Relaxed point defects in Mg2GeO4 (Imma)

Each is one defect in a periodic cell, named by the atoms that it adds and removes. Nearby atoms may have rearranged, and its site needn't be the most stable one. Unless it was free, the lattice is the bulk crystal's, which may come from another functional.

Mg in place of one O atom (Ge12Mg25O47, charge -3, atomic moments summing to 0.4 μB), loosely relaxed in r2SCAN:
84
Lattice="8.8362 2.9353 4.1777 8.8362 -2.9353 -4.1777 0 5.8706 -8.3555" pbc="T T T"
O 4.521 4.787 -8.617
Ge 5.896 2.993 -8.503
O 7.22 4.611 -8.459
O 10.317 1.215 -8.374
O 10.495 4.622 -8.419
O 13.2 4.688 -8.444
O 7.148 1.268 -8.265
Ge 11.893 3.082 -8.311
Mg 3.248 4.318 -7.368
Mg 8.839 4.394 -7.346
Mg 14.749 4.442 -7.203
O 2.677 5.99 -6.622
O 14.859 6.202 -6.573
O 5.812 5.957 -6.527
O 11.851 5.997 -6.49
O 5.812 2.852 -6.404
O 11.762 2.857 -6.412
Mg 7.256 1.517 -6.277
Mg 10.296 1.514 -6.335
O 8.793 0.147 -6.201
Mg 13.249 1.451 -6.234
Mg 7.344 7.244 -6.22
Mg 10.343 7.272 -6.163
O 8.797 2.889 -6.097
Mg 1.082 4.741 -6.149
O 8.86 5.878 -6.075
O 2.894 2.923 -6.027
O 14.67 2.883 -5.998
Mg 5.924 4.413 -5.333
Mg 11.702 4.437 -5.329
Mg 17.513 3.129 -4.412
O 7.521 -1.252 -4.284
O 10.161 -1.204 -4.282
Ge 8.845 0.098 -4.274
O 10.129 1.552 -4.258
O 4.119 1.417 -4.179
O 13.485 1.396 -4.155
O 7.518 1.532 -4.241
Ge 8.812 2.962 -4.216
O 10.089 4.367 -4.152
Ge 8.832 5.843 -4.205
O 7.423 7.064 -4.216
Ge 8.735 -2.846 -4.055
Ge 3.005 2.984 -4.135
Ge 14.55 2.989 -4.115
O 7.534 4.397 -4.147
O 10.305 6.997 -4.097
O 4.569 3.973 -4.018
O 13.001 3.962 -4.009
Mg 11.804 1.626 -3.098
Mg 5.822 1.684 -3.135
O 8.853 0.003 -2.385
O 14.812 -0.068 -2.28
O 2.843 -0.037 -2.303
O 2.916 3.013 -2.264
O 8.801 3.045 -2.337
Mg 4.486 -1.353 -2.206
Mg 7.345 -1.258 -2.161
Mg 10.364 -1.262 -2.185
O 14.645 2.987 -2.235
O 8.843 5.852 -2.21
Mg 13.195 -1.452 -2.149
Mg 7.323 4.444 -2.109
Mg 10.284 4.417 -2.108
Mg 13.195 4.407 -2.069
O 5.928 0.15 -1.972
O 11.82 0.059 -1.925
O 5.963 3.07 -1.799
O 11.65 3.057 -1.815
Mg 8.823 1.509 -1.166
Mg 14.653 1.446 -1.077
Mg 2.999 1.461 -1.08
Ge 5.892 0.113 -0.083
Ge 11.808 0.105 -0.023
O 4.657 1.609 0.005
O 12.991 1.609 -0.021
Ge 5.992 2.984 0.046
Ge 11.635 2.977 0.025
O 7.361 4.431 0.029
O 10.297 4.431 0.01
O 7.256 1.518 0.058
O 10.402 1.506 0.055
Mg 8.865 4.21 1.423
O 8.837 2.694 2.465

Mg in place of one Ge atom (Ge11Mg25O48, charge -1, atomic moments summing to 0.9 μB), loosely relaxed in r2SCAN:
84
Lattice="8.8362 2.9353 4.1777 8.8362 -2.9353 -4.1777 0 5.8706 -8.3555" pbc="T T T"
O 8.835 3.041 -10.528
Mg 8.835 1.44 -9.492
Ge 5.893 2.941 -8.358
Ge 11.778 2.938 -8.357
O 4.572 4.396 -8.371
O 7.184 4.412 -8.363
O 10.49 4.412 -8.362
O 13.097 4.396 -8.371
O 7.185 1.463 -8.342
O 10.483 1.464 -8.342
Mg 2.921 4.382 -7.209
Mg 8.836 4.383 -7.223
Mg 14.75 4.383 -7.211
O 5.888 2.854 -6.5
O 11.784 2.855 -6.499
O 5.865 5.954 -6.505
O 11.806 5.953 -6.504
Mg 4.418 1.469 -6.267
Mg 7.366 1.468 -6.258
Mg 10.305 1.469 -6.258
Mg 13.253 1.469 -6.267
Mg 7.379 7.316 -6.252
Mg 10.292 7.315 -6.252
O 8.836 0.099 -6.055
O 8.836 2.849 -6.056
O 8.835 5.914 -6.068
O 2.957 2.845 -6.03
O 14.714 2.846 -6.031
O 2.923 5.951 -6.045
O 14.748 5.95 -6.046
Mg 5.915 4.411 -5.336
Mg 11.757 4.411 -5.335
Ge 8.835 -0.023 -4.175
O 4.264 1.463 -4.182
O 7.53 1.499 -4.192
O 10.141 1.499 -4.192
O 13.404 1.463 -4.182
Ge 2.955 2.938 -4.178
Ge 8.835 2.937 -4.179
Ge 14.716 2.934 -4.179
O 4.265 4.412 -4.175
O 7.529 4.374 -4.165
O 10.141 4.374 -4.165
O 13.408 4.411 -4.175
Ge 8.836 5.896 -4.183
O 7.464 7.201 -4.217
O 10.207 7.201 -4.217
O 7.464 -1.328 -4.14
O 10.207 -1.328 -4.139
Mg 5.914 1.463 -3.021
Mg 11.756 1.463 -3.02
O 2.93 -0.077 -2.312
O 14.741 -0.077 -2.313
O 8.835 -0.036 -2.29
O 2.957 3.027 -2.326
O 8.835 3.024 -2.301
O 14.715 3.028 -2.327
O 8.835 5.77 -2.303
Mg 4.418 -1.465 -2.09
Mg 13.253 -1.465 -2.089
Mg 7.376 -1.429 -2.106
Mg 10.294 -1.43 -2.105
Mg 7.365 4.404 -2.098
Mg 10.305 4.404 -2.098
O 5.864 -0.076 -1.851
O 5.886 3.019 -1.857
O 11.784 3.02 -1.855
O 11.807 -0.077 -1.85
Mg 2.92 1.489 -1.147
Mg 8.835 1.493 -1.132
Mg 14.751 1.489 -1.148
Ge 5.878 0.001 0
Ge 11.793 0.004 0.001
O 4.572 1.477 0.014
O 7.18 1.463 0.005
O 10.488 1.463 0.006
O 13.101 1.477 0.014
Ge 5.891 2.937 0.002
Ge 11.78 2.933 0.003
O 7.189 4.409 -0.014
O 10.485 4.409 -0.014
Mg 8.836 4.422 1.14
O 8.836 2.824 2.16
Mg 8.835 2.938 4.165

Ge in place of one O atom (Ge13Mg24O47, charge +2), loosely relaxed in r2SCAN:
84
Lattice="8.8362 2.9353 4.1777 8.8362 -2.9353 -4.1777 0 5.8706 -8.3555" pbc="T T T"
O 8.832 3.073 -10.66
Mg 7.27 4.42 -10.377
Mg 10.237 4.431 -10.266
Mg 8.837 1.459 -9.508
O 7.201 1.44 -8.361
O 10.48 1.477 -8.355
O 13.046 4.42 -8.362
Ge 5.872 2.914 -8.313
Ge 11.776 2.95 -8.348
O 4.56 4.388 -8.33
O 7.151 4.422 -8.335
O 10.443 4.407 -8.286
Ge 17.356 5.745 -8.252
Ge 5.854 5.852 -8.284
Ge 11.741 5.873 -8.316
Mg 2.898 4.439 -7.193
Mg 8.794 4.444 -7.166
Mg 14.613 4.395 -7.15
O 5.93 2.802 -6.467
O 11.805 2.866 -6.494
O 11.746 5.955 -6.457
O 5.843 5.943 -6.447
O 9.082 -0.033 -6.272
Mg 7.451 1.395 -6.317
Mg 13.241 1.497 -6.259
Mg 10.334 1.557 -6.285
Mg 4.458 1.449 -6.236
Mg 7.289 7.305 -6.247
Mg 13.227 7.278 -6.245
Mg 10.312 7.368 -6.196
O 8.846 2.852 -6.06
O 2.97 2.844 -6.044
O 14.708 2.824 -6.041
O 14.703 5.944 -5.99
O 2.88 5.987 -6.024
O 8.803 6.015 -6.011
Mg 5.868 4.372 -5.333
Mg 11.784 4.399 -5.315
O 7.654 1.401 -4.274
O 13.416 1.451 -4.184
O 10.227 1.616 -4.173
Ge 14.709 2.924 -4.185
Ge 2.928 2.967 -4.214
Ge 8.9 2.976 -4.208
O 4.241 4.402 -4.162
O 7.523 4.366 -4.188
O 10.146 4.446 -4.169
Ge 8.817 5.845 -4.162
O 7.388 7.258 -4.169
O 7.356 -1.596 -4.05
O 4.295 1.475 -4.068
O 13.417 4.373 -4.144
O 10.027 7.384 -4.132
Ge 8.911 0.088 -3.874
Mg 6.154 1.45 -3.142
Mg 11.82 1.478 -2.996
O 2.97 -0.101 -2.343
O 14.716 -0.087 -2.29
O 2.943 3.016 -2.307
O 8.797 3.007 -2.335
O 14.789 2.98 -2.322
O 8.807 5.77 -2.31
Mg 13.197 -1.451 -2.076
O 8.715 -0.06 -2.061
Mg 7.315 4.378 -2.132
Mg 10.318 4.398 -2.098
O 5.753 2.891 -1.881
O 11.696 -0.071 -1.833
O 5.752 0.008 -1.844
Mg 4.077 1.428 -1.819
O 11.817 3.03 -1.838
Ge 1.558 1.761 -1.16
Mg 14.681 1.447 -1.139
Mg 8.822 1.548 -1.05
O 7.144 4.334 -0.095
O 13.06 1.434 0.012
Ge 5.856 2.919 0.037
Ge 11.773 2.896 -0.008
O 10.491 4.388 -0.017
O 4.585 1.463 0.069
O 7.179 1.482 0.057
O 10.438 1.496 0.064
Mg 8.736 4.339 0.942
O 8.864 3.008 2.442

Ge in place of one O atom (Ge13Mg24O47, charge +4), loosely relaxed in r2SCAN:
84
Lattice="8.8362 2.9353 4.1777 8.8362 -2.9353 -4.1777 0 5.8706 -8.3555" pbc="T T T"
O 8.863 3.078 -10.666
Mg 4.41 4.381 -10.391
Mg 13.237 4.414 -10.386
Mg 10.31 4.414 -10.289
Mg 8.837 1.452 -9.521
O 7.195 1.462 -8.38
Ge 5.869 2.942 -8.356
O 4.578 4.425 -8.353
O 7.181 4.453 -8.372
O 10.445 1.416 -8.295
Ge 11.761 2.939 -8.304
O 10.447 4.419 -8.281
O 13.048 4.412 -8.309
Ge 17.482 5.721 -8.251
Ge 5.886 5.867 -8.274
Ge 11.763 5.872 -8.288
Mg 2.934 4.421 -7.179
Mg 8.791 4.427 -7.163
Mg 14.649 4.401 -7.142
O 11.765 2.821 -6.458
O 5.876 2.856 -6.503
Mg 7.351 1.516 -6.367
O 5.86 5.948 -6.437
O 11.773 5.995 -6.438
Mg 10.316 1.497 -6.251
Mg 7.306 7.296 -6.252
Mg 13.221 1.493 -6.213
Mg 10.302 7.301 -6.197
O 8.849 2.822 -6.071
O 9.052 -0.131 -5.994
O 2.93 2.825 -6.038
O 14.687 2.824 -6.045
O 2.91 5.952 -5.974
O 8.804 5.999 -6.006
O 14.738 5.993 -6.036
Mg 5.819 4.386 -5.314
Mg 11.779 4.402 -5.327
O 7.553 1.445 -4.361
O 10.128 1.448 -4.188
O 13.402 1.455 -4.156
Ge 2.887 2.938 -4.219
Ge 14.689 2.943 -4.197
Ge 8.864 2.974 -4.228
O 7.501 4.364 -4.202
O 10.132 4.398 -4.18
O 13.415 4.405 -4.178
Ge 8.805 5.82 -4.168
O 7.423 7.326 -4.185
O 7.578 -1.449 -4.147
Ge 8.751 0.108 -4.134
O 4.191 4.331 -4.089
O 10.064 7.346 -4.129
O 4.227 1.464 -4.031
Mg 6.157 1.517 -3.159
Mg 11.773 1.449 -3.005
O 8.755 2.964 -2.371
O 8.856 -0.091 -2.336
O 14.772 -0.062 -2.258
O 14.778 3.016 -2.331
O 8.786 5.76 -2.327
O 2.824 0.094 -2.159
O 2.839 2.846 -2.183
Mg 7.293 4.377 -2.131
Mg 10.276 4.384 -2.109
Mg 13.253 4.396 -2.103
Mg 7.327 -1.424 -2.049
O 5.782 0.044 -1.871
O 5.731 2.91 -1.868
O 11.774 3.026 -1.851
O 11.754 -0.062 -1.787
Mg 4.244 1.464 -1.817
Ge 1.765 1.477 -1.267
Mg 8.853 1.476 -1.12
Mg 14.668 1.499 -1.126
O 7.129 4.361 -0.094
O 7.203 1.484 0.038
Ge 11.729 2.929 -0.027
O 10.432 4.386 0.009
O 4.601 1.476 0.096
O 10.449 1.52 0.093
O 13.044 1.544 0.102
Ge 5.865 2.942 0.067
Mg 8.667 4.364 0.995
O 9.006 3.029 2.435

Ge in place of one O atom (Ge13Mg24O47, charge +6), loosely relaxed in r2SCAN:
84
Lattice="8.8362 2.9353 4.1777 8.8362 -2.9353 -4.1777 0 5.8706 -8.3555" pbc="T T T"
O 8.883 3.101 -10.661
Mg 13.25 4.409 -10.355
Mg 4.417 4.351 -10.338
Mg 10.32 4.427 -10.218
Mg 8.863 1.432 -9.494
O 7.212 1.465 -8.367
Ge 5.89 2.942 -8.352
O 7.186 4.452 -8.359
O 10.506 1.415 -8.311
Ge 11.792 2.95 -8.297
O 4.584 4.422 -8.332
O 13.066 4.426 -8.288
Ge 5.889 5.863 -8.262
O 10.459 4.411 -8.246
Ge 17.517 5.71 -8.224
Ge 11.742 5.843 -8.238
Mg 2.943 4.441 -7.18
Mg 8.798 4.426 -7.154
Mg 14.684 4.402 -7.147
O 5.871 2.846 -6.496
O 11.809 2.808 -6.456
Mg 7.351 1.58 -6.367
O 5.859 5.955 -6.424
O 11.772 5.984 -6.396
Mg 10.346 1.522 -6.262
Mg 7.311 7.237 -6.265
Mg 13.281 1.516 -6.227
Mg 10.317 7.285 -6.188
O 2.938 2.807 -6.078
O 8.869 2.814 -6.063
O 14.745 2.82 -6.069
O 9.082 -0.179 -5.996
O 2.919 5.967 -5.962
O 8.825 6.006 -6.005
O 14.755 5.988 -6.03
Mg 5.873 4.39 -5.32
Mg 11.818 4.38 -5.305
O 7.541 1.446 -4.356
Ge 3.007 3.008 -4.297
O 7.603 -1.439 -4.238
O 10.135 1.394 -4.213
Ge 14.742 2.938 -4.237
Ge 8.874 2.995 -4.228
O 7.535 4.373 -4.205
O 10.159 4.393 -4.188
O 13.464 4.363 -4.157
Ge 8.835 5.815 -4.173
O 7.448 7.354 -4.217
Ge 8.744 0.145 -4.097
O 4.225 1.451 -4.091
O 13.438 1.46 -4.147
O 4.263 4.355 -4.104
O 10.086 7.394 -4.149
Mg 6.086 1.5 -3.172
Mg 11.768 1.417 -3.044
Mg 16.437 1.468 -2.386
O 8.8 2.958 -2.387
O 8.874 -0.099 -2.326
Ge 1.488 1.464 -2.338
O 2.794 2.808 -2.274
O 14.926 2.913 -2.297
O 8.826 5.78 -2.349
O 14.931 0.035 -2.239
O 2.776 0.131 -2.21
Mg 7.357 4.378 -2.112
Mg 10.281 4.381 -2.123
Mg 13.278 4.383 -2.125
Mg 7.327 -1.419 -2.036
O 5.708 2.894 -1.872
O 11.815 3 -1.878
O 5.739 0.047 -1.847
O 11.803 -0.042 -1.749
Mg 4.162 1.467 -1.683
Mg 8.847 1.514 -1.088
Mg 14.375 1.474 -1.06
Ge 11.766 2.879 -0.079
O 7.178 4.352 -0.094
O 7.194 1.468 0.039
Ge 5.899 2.938 0.027
O 10.431 4.363 0.032
O 10.462 1.51 0.098
O 4.618 1.52 0.173
O 13.004 1.531 0.205
O 9.063 3.114 2.411

Ge in place of one O atom (Ge13Mg24O47, charge -2), loosely relaxed in r2SCAN:
84
Lattice="8.8362 2.9353 4.1777 8.8362 -2.9353 -4.1777 0 5.8706 -8.3555" pbc="T T T"
Ge 8.815 2.943 -12.514
O 8.704 2.983 -10.527
Mg 10.187 4.395 -10.272
Mg 8.818 1.422 -9.456
O 7.144 1.47 -8.352
O 7.153 4.401 -8.359
O 10.485 1.452 -8.344
Ge 5.842 2.925 -8.347
Ge 11.806 2.927 -8.304
O 4.558 4.401 -8.342
O 10.473 4.387 -8.271
O 13.108 4.393 -8.318
Ge 11.791 5.849 -8.303
Ge 5.905 5.862 -8.323
Mg 8.805 4.408 -7.208
Mg 14.749 4.405 -7.171
Mg 2.891 4.472 -7.204
O 5.873 2.843 -6.487
O 11.801 2.835 -6.464
O 5.858 5.936 -6.467
O 11.757 5.934 -6.46
Mg 10.304 1.425 -6.254
Mg 7.362 1.49 -6.289
Mg 13.222 7.291 -6.262
O 8.755 0.177 -6.198
Mg 7.318 7.294 -6.225
Mg 10.262 7.348 -6.243
O 2.974 2.851 -6.058
O 8.825 2.886 -6.059
O 14.742 2.832 -6.022
O 8.783 5.905 -6.023
O 14.664 5.951 -6.016
O 2.932 5.933 -5.936
Mg 5.908 4.393 -5.328
Mg 11.741 4.383 -5.307
Ge 10.655 -1.493 -4.344
Ge 8.842 -0.041 -4.191
O 13.441 1.441 -4.182
O 7.59 1.476 -4.232
O 10.208 1.648 -4.213
Ge 8.881 2.942 -4.188
Ge 14.726 2.913 -4.158
Ge 2.966 2.958 -4.219
O 4.31 4.415 -4.173
O 13.386 4.383 -4.159
Ge 8.84 5.85 -4.156
O 10.165 7.144 -4.188
O 7.358 -1.46 -4.123
O 4.314 1.446 -4.132
O 7.513 4.378 -4.14
O 10.138 4.398 -4.141
O 7.525 7.307 -4.149
Mg 6.085 1.428 -3.069
Mg 11.757 1.367 -3.044
O 2.972 -0.179 -2.416
O 3.021 3.077 -2.41
O 14.69 -0.111 -2.291
O 8.822 3.011 -2.3
O 14.704 3.019 -2.313
O 8.823 5.752 -2.275
O 8.683 -0.051 -2.203
Mg 7.302 -1.473 -2.102
Mg 13.167 -1.476 -2.116
Mg 4.445 4.415 -2.091
Mg 7.371 4.376 -2.07
Mg 10.31 4.388 -2.085
Mg 13.255 4.386 -2.079
O 5.865 2.954 -1.858
O 11.803 2.985 -1.885
O 11.755 -0.086 -1.762
O 5.76 -0.043 -1.845
Mg 3.692 1.434 -1.67
Mg 14.708 1.45 -1.176
Mg 8.847 1.486 -1.112
O 7.23 1.434 0.034
O 10.465 1.447 0.016
O 13.109 1.423 0.004
O 4.712 1.469 0.032
Ge 5.954 2.918 0.043
Ge 11.786 2.872 -0.046
O 7.22 4.377 0.009
O 10.521 4.386 -0.038
Mg 8.967 4.376 1.268
O 8.717 2.734 2.21

Ge in place of one O atom (Ge13Mg24O47, charge +3, atomic moments summing to 0.8 μB), loosely relaxed in r2SCAN:
84
Lattice="8.8362 2.9353 4.1777 8.8362 -2.9353 -4.1777 0 5.8706 -8.3555" pbc="T T T"
O 8.84 3.079 -10.658
Mg 13.211 4.417 -10.409
Mg 10.261 4.439 -10.283
Mg 8.836 1.459 -9.515
O 7.199 1.449 -8.37
O 7.162 4.439 -8.353
O 10.459 1.444 -8.32
Ge 5.87 2.927 -8.336
Ge 11.76 2.949 -8.327
O 4.567 4.408 -8.341
O 10.44 4.416 -8.284
O 13.045 4.417 -8.334
Ge 5.868 5.861 -8.276
Ge 11.75 5.874 -8.304
Ge 17.425 5.745 -8.248
Mg 2.912 4.431 -7.184
Mg 8.789 4.434 -7.163
Mg 14.63 4.399 -7.146
O 5.902 2.828 -6.486
O 11.782 2.841 -6.477
O 5.847 5.946 -6.438
O 11.757 5.978 -6.447
Mg 4.437 1.455 -6.253
Mg 7.397 1.457 -6.34
Mg 10.324 1.523 -6.262
Mg 13.226 1.49 -6.237
Mg 7.294 7.3 -6.247
Mg 10.304 7.329 -6.199
Mg 13.228 7.303 -6.225
O 9.063 -0.088 -6.091
O 8.849 2.836 -6.066
O 2.947 2.835 -6.039
O 14.694 2.822 -6.045
O 2.884 5.973 -6
O 8.8 6.009 -6.007
O 14.718 5.973 -6.015
Mg 5.841 4.376 -5.321
Mg 11.779 4.4 -5.323
O 7.623 1.401 -4.326
O 10.177 1.524 -4.181
O 13.41 1.451 -4.171
Ge 14.696 2.936 -4.193
Ge 2.909 2.953 -4.214
Ge 8.883 2.961 -4.216
O 7.511 4.362 -4.196
O 10.138 4.418 -4.175
O 13.413 4.39 -4.161
Ge 8.809 5.828 -4.165
O 7.408 7.303 -4.179
O 7.473 -1.503 -4.112
O 4.27 1.471 -4.051
O 4.21 4.371 -4.126
O 10.042 7.369 -4.129
Ge 8.853 0.053 -4.046
Mg 6.192 1.473 -3.143
Mg 11.793 1.465 -3
O 8.773 2.987 -2.352
O 14.745 -0.073 -2.271
O 2.895 0.003 -2.273
O 2.892 2.924 -2.251
O 14.781 2.996 -2.329
O 8.794 5.768 -2.319
O 8.767 -0.062 -2.208
Mg 7.302 4.376 -2.134
Mg 10.293 4.391 -2.102
Mg 7.296 -1.427 -2.039
O 5.762 0.025 -1.855
O 5.743 2.896 -1.876
O 11.726 -0.065 -1.81
Mg 4.195 1.449 -1.835
O 11.792 3.029 -1.838
Ge 1.708 1.585 -1.211
Mg 8.84 1.51 -1.087
Mg 14.672 1.477 -1.128
O 7.133 4.348 -0.096
O 7.192 1.482 0.05
Ge 11.751 2.914 -0.009
O 10.455 4.395 0.003
O 4.591 1.47 0.08
O 10.443 1.507 0.079
O 13.052 1.487 0.063
Ge 5.862 2.927 0.055
Mg 8.691 4.368 0.975
O 8.964 3.035 2.442

Ge in place of one O atom (Ge13Mg24O47, charge +1, atomic moments summing to 0.7 μB), loosely relaxed in r2SCAN:
84
Lattice="8.8362 2.9353 4.1777 8.8362 -2.9353 -4.1777 0 5.8706 -8.3555" pbc="T T T"
O 8.798 3.063 -10.636
Mg 7.265 4.401 -10.395
Mg 10.205 4.423 -10.267
Mg 8.83 1.466 -9.519
O 7.203 1.441 -8.353
O 10.47 1.475 -8.359
Ge 11.77 2.95 -8.352
O 13.057 4.416 -8.368
Ge 5.869 2.917 -8.317
O 4.559 4.387 -8.328
O 7.149 4.414 -8.342
O 10.441 4.401 -8.292
Ge 17.487 5.842 -8.316
Ge 5.856 5.857 -8.293
Ge 11.746 5.865 -8.332
Mg 2.899 4.43 -7.201
Mg 8.793 4.416 -7.173
Mg 14.663 4.405 -7.178
O 5.932 2.805 -6.468
O 11.799 2.863 -6.498
O 5.842 5.949 -6.452
O 11.743 5.949 -6.475
Mg 7.449 1.389 -6.3
Mg 10.349 1.498 -6.257
Mg 13.254 1.505 -6.283
Mg 4.46 1.448 -6.233
Mg 7.3 7.321 -6.244
Mg 13.213 7.279 -6.248
Mg 10.281 7.355 -6.233
O 9.07 -0.075 -6.138
O 8.851 2.829 -6.062
O 2.98 2.845 -6.047
O 14.722 2.836 -6.046
O 14.687 5.94 -5.994
O 2.865 5.983 -6.035
O 8.787 5.969 -6.021
Mg 5.88 4.381 -5.341
Mg 11.782 4.4 -5.324
Ge 10.37 -1.232 -4.982
O 7.624 1.437 -4.251
O 13.422 1.461 -4.194
O 10.209 1.65 -4.153
Ge 14.72 2.924 -4.185
Ge 2.933 2.967 -4.214
Ge 8.896 2.997 -4.206
O 4.248 4.431 -4.194
O 7.519 4.375 -4.18
O 10.15 4.444 -4.169
Ge 8.826 5.873 -4.167
O 7.457 7.324 -4.164
O 10.08 7.315 -4.166
O 7.376 -1.492 -4.065
O 4.305 1.458 -4.082
O 13.417 4.375 -4.144
Ge 8.863 0.121 -3.864
Mg 6.12 1.443 -3.114
Mg 11.815 1.467 -3.007
O 2.956 -0.119 -2.358
O 2.985 3.047 -2.363
O 14.682 -0.084 -2.293
O 8.799 3.019 -2.322
O 14.783 2.986 -2.322
O 8.817 5.773 -2.309
Mg 13.187 -1.459 -2.085
O 8.688 -0.044 -2.053
Mg 7.332 4.386 -2.118
Mg 10.321 4.401 -2.102
O 5.772 2.911 -1.872
O 11.823 3.023 -1.85
O 11.686 -0.085 -1.847
O 5.737 -0.003 -1.839
Mg 3.979 1.444 -1.798
Mg 14.7 1.451 -1.141
Mg 8.815 1.563 -1.038
O 7.167 4.35 -0.069
O 13.065 1.423 0
O 7.163 1.473 0.045
O 10.453 1.481 0.033
Ge 5.865 2.924 0.038
Ge 11.777 2.898 -0.015
O 10.499 4.391 -0.04
O 4.588 1.463 0.064
Mg 8.795 4.338 0.999
O 8.762 2.859 2.271

Ge in place of one O atom (Ge13Mg24O47, charge +5, atomic moments summing to 0.6 μB), loosely relaxed in r2SCAN:
84
Lattice="8.8362 2.9353 4.1777 8.8362 -2.9353 -4.1777 0 5.8706 -8.3555" pbc="T T T"
O 8.858 3.095 -10.655
Mg 13.25 4.419 -10.368
Mg 4.4 4.348 -10.326
Mg 10.312 4.438 -10.271
Mg 8.853 1.441 -9.496
O 7.202 1.459 -8.363
O 7.181 4.446 -8.351
O 10.506 1.435 -8.328
Ge 5.894 2.936 -8.34
Ge 11.788 2.957 -8.314
O 4.583 4.412 -8.315
O 10.459 4.417 -8.272
O 13.071 4.436 -8.299
Ge 5.888 5.86 -8.258
Ge 17.543 5.754 -8.244
Ge 11.736 5.851 -8.245
Mg 2.933 4.436 -7.175
Mg 8.803 4.428 -7.162
Mg 14.699 4.408 -7.157
O 5.893 2.825 -6.482
O 11.806 2.823 -6.471
O 5.869 5.963 -6.418
O 11.759 5.977 -6.398
Mg 7.385 1.53 -6.346
Mg 10.336 1.537 -6.279
Mg 7.327 7.262 -6.259
Mg 13.266 1.51 -6.238
Mg 10.306 7.291 -6.194
O 9.017 -0.121 -6.134
O 2.942 2.804 -6.056
O 8.864 2.829 -6.066
O 14.732 2.822 -6.075
O 2.923 5.977 -5.979
O 8.822 5.999 -6.006
O 14.739 5.983 -6.021
Mg 5.882 4.383 -5.321
Mg 11.804 4.379 -5.302
O 7.546 -1.466 -4.255
O 7.619 1.388 -4.336
Ge 2.993 2.997 -4.267
O 10.175 1.443 -4.227
O 13.429 1.46 -4.165
Ge 14.728 2.937 -4.24
Ge 8.879 2.961 -4.219
O 7.534 4.363 -4.194
O 10.153 4.393 -4.175
Ge 8.83 5.822 -4.168
O 7.476 7.359 -4.209
O 10.091 7.394 -4.156
Ge 8.873 0.059 -4.113
O 4.25 1.45 -4.075
O 4.258 4.36 -4.117
O 13.451 4.362 -4.15
Mg 6.147 1.47 -3.163
Mg 11.776 1.435 -3.038
Mg 16.421 1.471 -2.398
O 8.803 2.965 -2.368
O 8.838 -0.084 -2.295
O 14.905 0.032 -2.251
O 2.812 2.844 -2.268
O 14.894 2.906 -2.302
O 8.826 5.781 -2.338
O 2.777 0.122 -2.199
Ge 1.483 1.49 -2.236
Mg 7.354 4.378 -2.117
Mg 10.276 4.382 -2.105
Mg 13.285 4.377 -2.105
Mg 7.318 -1.418 -2.045
O 5.718 2.89 -1.884
O 5.731 0.035 -1.838
O 11.807 -0.03 -1.756
O 11.812 3.005 -1.842
Mg 4.167 1.47 -1.713
Mg 8.843 1.509 -1.088
Mg 14.398 1.467 -1.032
O 7.161 4.352 -0.102
O 7.189 1.467 0.04
Ge 5.892 2.935 0.017
Ge 11.759 2.892 -0.034
O 10.455 1.507 0.098
O 10.458 4.377 0.089
O 4.62 1.514 0.156
O 13.002 1.529 0.211
O 9.013 3.087 2.349

Ge in place of one O atom (Ge13Mg24O47, charge -1, atomic moments summing to 0.6 μB), loosely relaxed in r2SCAN:
84
Lattice="8.8362 2.9353 4.1777 8.8362 -2.9353 -4.1777 0 5.8706 -8.3555" pbc="T T T"
Ge 8.817 2.921 -12.493
O 8.731 3.007 -10.544
Mg 13.196 4.397 -10.442
Mg 10.176 4.401 -10.248
Mg 8.817 1.427 -9.477
O 7.155 1.461 -8.36
O 7.16 4.411 -8.363
O 10.475 1.458 -8.348
Ge 5.851 2.923 -8.346
Ge 11.79 2.928 -8.32
O 4.568 4.399 -8.333
O 10.463 4.393 -8.273
O 13.094 4.396 -8.334
Ge 5.903 5.861 -8.302
Ge 11.78 5.853 -8.312
Mg 2.904 4.442 -7.197
Mg 8.799 4.408 -7.191
Mg 14.731 4.402 -7.172
O 5.886 2.835 -6.488
O 11.793 2.836 -6.477
O 11.756 5.937 -6.465
O 5.872 5.939 -6.449
Mg 10.307 1.434 -6.253
Mg 7.38 1.469 -6.302
Mg 13.259 1.48 -6.265
O 8.792 0.127 -6.167
Mg 7.336 7.314 -6.222
Mg 10.27 7.342 -6.233
Mg 13.214 7.292 -6.25
O 8.833 2.869 -6.063
O 2.973 2.84 -6.043
O 14.728 2.825 -6.031
O 8.787 5.922 -6.019
O 2.905 5.951 -5.972
O 14.672 5.956 -6.019
Mg 5.9 4.383 -5.325
Mg 11.746 4.382 -5.315
Ge 10.655 -1.504 -4.384
Ge 8.85 -0.024 -4.189
O 13.439 1.442 -4.179
O 7.603 1.461 -4.249
O 10.205 1.632 -4.204
Ge 8.885 2.94 -4.194
Ge 14.716 2.918 -4.169
Ge 2.944 2.953 -4.205
O 4.28 4.415 -4.177
O 7.514 4.37 -4.15
O 13.391 4.383 -4.16
Ge 8.837 5.843 -4.155
O 10.153 7.155 -4.17
O 7.39 -1.447 -4.122
O 4.308 1.444 -4.101
O 10.139 4.395 -4.147
O 7.525 7.324 -4.143
Mg 6.118 1.427 -3.089
Mg 11.77 1.4 -3.036
O 2.957 -0.145 -2.382
O 2.993 3.049 -2.386
O 14.706 -0.099 -2.278
O 8.808 3.003 -2.307
O 14.717 3.013 -2.319
O 8.813 5.745 -2.279
O 8.716 -0.064 -2.224
Mg 7.294 -1.463 -2.098
Mg 7.352 4.368 -2.086
Mg 10.306 4.383 -2.088
Mg 13.262 4.384 -2.07
O 5.821 2.925 -1.858
O 11.803 2.991 -1.865
O 11.731 -0.097 -1.794
O 5.749 -0.019 -1.84
Mg 3.856 1.442 -1.722
Mg 14.71 1.46 -1.16
Mg 8.849 1.481 -1.118
O 7.231 1.444 0.037
O 10.461 1.445 0.022
O 13.092 1.423 0.008
Ge 11.771 2.881 -0.024
O 7.204 4.366 -0.014
O 10.502 4.383 -0.037
O 4.701 1.465 0.066
Ge 5.935 2.918 0.053
Mg 8.888 4.374 1.179
O 8.755 2.781 2.243
